Relaxed structures: Y2Ag2Te

In Y2Ag2Te, a fraction x of the Ag atoms was replaced by Au. Every composition used one cell of 10 atoms with 4 of these sites, and the atoms and the lattice relaxed.

Y2Ag2Te (Amm2), relaxed in PBEsol (our DFT code):
{"group": "Amm2", "cell": {"a": 7.315, "b": 4.487, "c": 7.779}, "sites": [["Ag", "2a", 0, 0, 0.3334], ["Ag", "2a", 0, 0, 0.6667], ["Te", "2b", 0.5, 0, 0.3332], ["Y", "4c", 0.2435, 0, 0]]}

Y2Ag2Te (Amm2), relaxed in r2SCAN (our DFT code):
{"group": "Amm2", "cell": {"a": 7.559, "b": 4.506, "c": 7.796}, "sites": [["Ag", "2a", 0, 0, 0.3333], ["Ag", "2a", 0, 0, 0.6668], ["Te", "2b", 0.5, 0, 0.6665], ["Y", "4c", 0.2421, 0, 0]]}

Y2Ag2Te (Amm2), relaxed in r2SCAN-L (VASP):
{"group": "Amm2", "cell": {"a": 7.43, "b": 4.544, "c": 7.863}, "sites": [["Ag", "2a", 0, 0, 0.3332], ["Ag", "2a", 0, 0, 0.6668], ["Te", "2b", 0.5, 0, 0.6666], ["Y", "4c", 0.2436, 0, 0.0001]]}

Y2Ag2Te (Amm2), relaxed in HSE06 (our DFT code):
{"group": "Amm2", "cell": {"a": 7.503, "b": 4.537, "c": 7.832}, "sites": [["Ag", "2a", 0, 0, 0.3331], ["Ag", "2a", 0, 0, 0.667], ["Te", "2b", 0.5, 0, 0.6663], ["Y", "4c", 0.2444, 0, 0.0001]]}

Y4Ag3AuTe2 (Imm2), relaxed in r2SCAN (our DFT code):
{"group": "Imm2", "cell": {"a": 4.546, "b": 14.852, "c": 7.888}, "sites": [["Ag", "2a", 0, 0, 0.328], ["Ag", "2b", 0, 0.5, 0.3371], ["Ag", "2b", 0, 0.5, 0.6687], ["Au", "2a", 0, 0, 0.6625], ["Te", "4d", 0, 0.257, 0.6675], ["Y", "4d", 0, 0.1183, 0.9876], ["Y", "4d", 0, 0.3825, 0.0134]]}

Y4Ag3AuTe2 (Imm2), relaxed in HSE06 (our DFT code):
{"group": "Imm2", "cell": {"a": 4.591, "b": 14.69, "c": 7.93}, "sites": [["Ag", "2a", 0, 0, 0.3281], ["Ag", "2b", 0, 0.5, 0.3359], ["Ag", "2b", 0, 0.5, 0.6689], ["Au", "2a", 0, 0, 0.663], ["Te", "4d", 0, 0.2584, 0.6674], ["Y", "4d", 0, 0.1181, 0.985], ["Y", "4d", 0, 0.3826, 0.0163]]}

Y2AgAuTe (Amm2), relaxed in PBEsol (our DFT code) (doubtful):
{"group": "Amm2", "cell": {"a": 7.188, "b": 4.544, "c": 7.837}, "sites": [["Ag", "2a", 0, 0, 0.3332], ["Au", "2a", 0, 0, 0.6673], ["Te", "2b", 0.5, 0, 0.6662], ["Y", "4c", 0.236, 0, 0]]}

Y2AgAuTe (Amm2), relaxed in r2SCAN (our DFT code):
{"group": "Amm2", "cell": {"a": 7.362, "b": 4.57, "c": 7.913}, "sites": [["Ag", "2a", 0, 0, 0.3333], ["Au", "2a", 0, 0, 0.6667], ["Te", "2b", 0.5, 0, 0.6667], ["Y", "4c", 0.2315, 0, 0]]}

Y2AgAuTe (Amm2), relaxed in r2SCAN-L (VASP):
{"group": "Amm2", "cell": {"a": 7.314, "b": 4.589, "c": 7.935}, "sites": [["Ag", "2a", 0, 0, 0.3332], ["Au", "2a", 0, 0, 0.6669], ["Te", "2b", 0.5, 0, 0.6666], ["Y", "4c", 0.2348, 0, 0]]}

Y2AgAuTe (Amm2), relaxed in HSE06 (our DFT code):
{"group": "Amm2", "cell": {"a": 7.287, "b": 4.591, "c": 7.975}, "sites": [["Ag", "2a", 0, 0, 0.6664], ["Au", "2a", 0, 0, 0.3337], ["Te", "2b", 0.5, 0, 0.3332], ["Y", "4c", 0.2304, 0, 0.0001]]}

Y4AgAu3Te2 (Imm2), relaxed in r2SCAN (our DFT code):
{"group": "Imm2", "cell": {"a": 4.572, "b": 14.707, "c": 7.949}, "sites": [["Ag", "2a", 0, 0, 0.3305], ["Au", "2a", 0, 0, 0.6603], ["Au", "2b", 0, 0.5, 0.3361], ["Au", "2b", 0, 0.5, 0.6718], ["Te", "4d", 0, 0.2543, 0.6671], ["Y", "4d", 0, 0.1144, 0.9874], ["Y", "4d", 0, 0.3855, 0.0128]]}

Y4AgAu3Te2 (Imm2), relaxed in HSE06 (our DFT code):
{"group": "Imm2", "cell": {"a": 4.575, "b": 14.609, "c": 8.006}, "sites": [["Ag", "2a", 0, 0, 0.3316], ["Au", "2a", 0, 0, 0.6609], ["Au", "2b", 0, 0.5, 0.3361], ["Au", "2b", 0, 0.5, 0.6701], ["Te", "4d", 0, 0.2547, 0.6676], ["Y", "4d", 0, 0.114, 0.9863], ["Y", "4d", 0, 0.3858, 0.0134]]}

Y2Au2Te (Amm2), relaxed in PBEsol (our DFT code) (doubtful):
{"group": "Amm2", "cell": {"a": 7.136, "b": 4.561, "c": 7.902}, "sites": [["Au", "2a", 0, 0, 0.3334], ["Au", "2a", 0, 0, 0.6666], ["Te", "2b", 0.5, 0, 0.3333], ["Y", "4c", 0.2305, 0, 0]]}

Y2Au2Te (Amm2), relaxed in r2SCAN (our DFT code):
{"group": "Amm2", "cell": {"a": 7.313, "b": 4.59, "c": 7.962}, "sites": [["Au", "2a", 0, 0, 0.3335], ["Au", "2a", 0, 0, 0.6665], ["Te", "2b", 0.5, 0, 0.3332], ["Y", "4c", 0.2262, 0, 0.0001]]}

Y2Au2Te (Amm2), relaxed in r2SCAN-L (VASP):
{"group": "Amm2", "cell": {"a": 7.26, "b": 4.609, "c": 7.999}, "sites": [["Au", "2a", 0, 0, 0.3335], ["Au", "2a", 0, 0, 0.6665], ["Te", "2b", 0.5, 0, 0.3331], ["Y", "4c", 0.2287, 0, 0.0001]]}

Y2Au2Te (Amm2), relaxed in HSE06 (our DFT code):
{"group": "Amm2", "cell": {"a": 7.257, "b": 4.613, "c": 7.982}, "sites": [["Au", "2a", 0, 0, 0.3333], ["Au", "2a", 0, 0, 0.6668], ["Te", "2b", 0.5, 0, 0.6666], ["Y", "4c", 0.2249, 0, 0]]}
